Relaxed surfaces of WAs2 (C2/m)

Miller indices refer to the conventional cell with roughly a = 9.1 Å, b = 3.3 Å, c = 7.7 Å, beta = 119.4°. A slab's termination, or an adsorbate's site, needn't be the most stable one. Unless it was free, the lattice is the bulk crystal's, which may come from another functional.

A (20-1) slab with C added as an adsorbate (16 As, 1 C and 8 W atoms), relaxed in RPBE with the first 12 atoms held:
25
Lattice="6.7453 0 0 1.6863 6.8408 0 0 0 22.0736" pbc="T T F"
As 3.373 0.959 6.04
As 6.746 0.959 6.04
As 1.686 4.131 6.255
As 5.059 4.131 6.255
W 3.373 5.998 7.149
W 6.746 5.998 7.149
W 1.686 1.923 7.962
W 5.059 1.923 7.962
As 3.373 3.831 8.557
As 6.746 3.831 8.557
As 1.686 6.801 8.929
As 5.059 6.801 8.929
As 1.684 1.756 10.553
As 5.063 1.621 10.719
As 3.359 4.62 11.045
As 6.758 4.687 11.119
W 1.807 6.624 11.594
W 4.941 6.582 11.614
W 3.237 2.454 12.462
W 6.886 2.491 12.492
C 1.69 0.808 12.854
As 5.049 4.334 13.323
As 1.723 4.377 13.405
As 5.073 0.666 13.514
As 1.686 1.665 14.568

A (20-1) slab with C added as an adsorbate (16 As, 1 C and 8 W atoms), relaxed in RPBE with the first 12 atoms held:
25
Lattice="6.7453 0 0 1.6863 6.8408 0 0 0 22.0736" pbc="T T F"
As 3.373 0.959 6.04
As 6.746 0.959 6.04
As 1.686 4.131 6.255
As 5.059 4.131 6.255
W 3.373 5.998 7.149
W 6.746 5.998 7.149
W 1.686 1.923 7.962
W 5.059 1.923 7.962
As 3.373 3.831 8.557
As 6.746 3.831 8.557
As 1.686 6.801 8.929
As 5.059 6.801 8.929
As 1.707 1.674 10.667
As 5.041 1.65 10.652
As 3.359 4.651 11.046
As 6.771 4.593 11.064
W 1.637 6.603 11.54
W 5.124 6.551 11.593
W 3.301 2.518 12.558
W 6.85 2.466 12.56
As 5.098 4.296 13.357
As 1.67 4.583 13.394
As 5.061 0.609 13.538
As 1.699 0.125 13.566
C 1.704 2.119 13.737

A (20-1) slab with O added as an adsorbate (16 As, 1 O and 8 W atoms), relaxed in RPBE with the first 12 atoms held:
25
Lattice="6.7453 0 0 1.6863 6.8408 0 0 0 22.0736" pbc="T T F"
As 3.373 0.959 6.04
As 6.746 0.959 6.04
As 1.686 4.131 6.255
As 5.059 4.131 6.255
W 3.373 5.998 7.149
W 6.746 5.998 7.149
W 1.686 1.923 7.962
W 5.059 1.923 7.962
As 3.373 3.831 8.557
As 6.746 3.831 8.557
As 1.686 6.801 8.929
As 5.059 6.801 8.929
As 1.695 1.648 10.664
As 5.048 1.67 10.668
As 3.37 4.624 10.979
As 6.755 4.588 10.985
W 1.637 6.536 11.575
W 5.116 6.51 11.612
W 3.333 2.527 12.491
W 6.794 2.492 12.482
As 5.09 4.287 13.302
As 1.646 4.483 13.311
As 5.05 0.638 13.545
O 1.7 1.862 13.641
As 3.372 6.756 13.574

A (20-1) slab with O added as an adsorbate (16 As, 1 O and 8 W atoms), relaxed in RPBE with the first 12 atoms held:
25
Lattice="6.7453 0 0 1.6863 6.8408 0 0 0 22.0736" pbc="T T F"
As 3.373 0.959 6.04
As 6.746 0.959 6.04
As 1.686 4.131 6.255
As 5.059 4.131 6.255
W 3.373 5.998 7.149
W 6.746 5.998 7.149
W 1.686 1.923 7.962
W 5.059 1.923 7.962
As 3.373 3.831 8.557
As 6.746 3.831 8.557
As 1.686 6.801 8.929
As 5.059 6.801 8.929
As 1.671 1.65 10.69
As 5.076 1.655 10.681
As 6.714 4.65 11.005
As 3.394 4.652 11.121
W 1.676 6.549 11.538
W 5.07 6.661 11.614
W 6.744 2.489 12.478
W 3.375 2.561 12.957
As 1.569 4.5 13.339
As 5.172 4.526 13.355
As 1.54 0.49 13.531
As 5.217 0.533 13.544
O 3.366 2.407 14.685

A (20-1) slab (16 As and 8 W atoms), relaxed in RPBE with the first 12 atoms held:
24
Lattice="6.7453 0 0 1.6863 6.8408 0 0 0 22.0736" pbc="T T F"
As 3.373 0.959 6.04
As 6.746 0.959 6.04
As 1.686 4.131 6.255
As 5.059 4.131 6.255
W 3.373 5.998 7.149
W 6.746 5.998 7.149
W 1.686 1.923 7.962
W 5.059 1.923 7.962
As 3.373 3.831 8.557
As 6.746 3.831 8.557
As 1.686 6.801 8.929
As 5.059 6.801 8.929
As 1.686 1.677 10.643
As 5.058 1.677 10.643
As 3.368 4.646 11.018
As 6.74 4.645 11.017
W 1.685 6.553 11.611
W 5.059 6.553 11.61
W 3.371 2.478 12.424
W 6.743 2.478 12.423
As 1.686 4.344 13.315
As 5.059 4.345 13.316
As 1.684 0.675 13.531
As 5.056 0.675 13.532
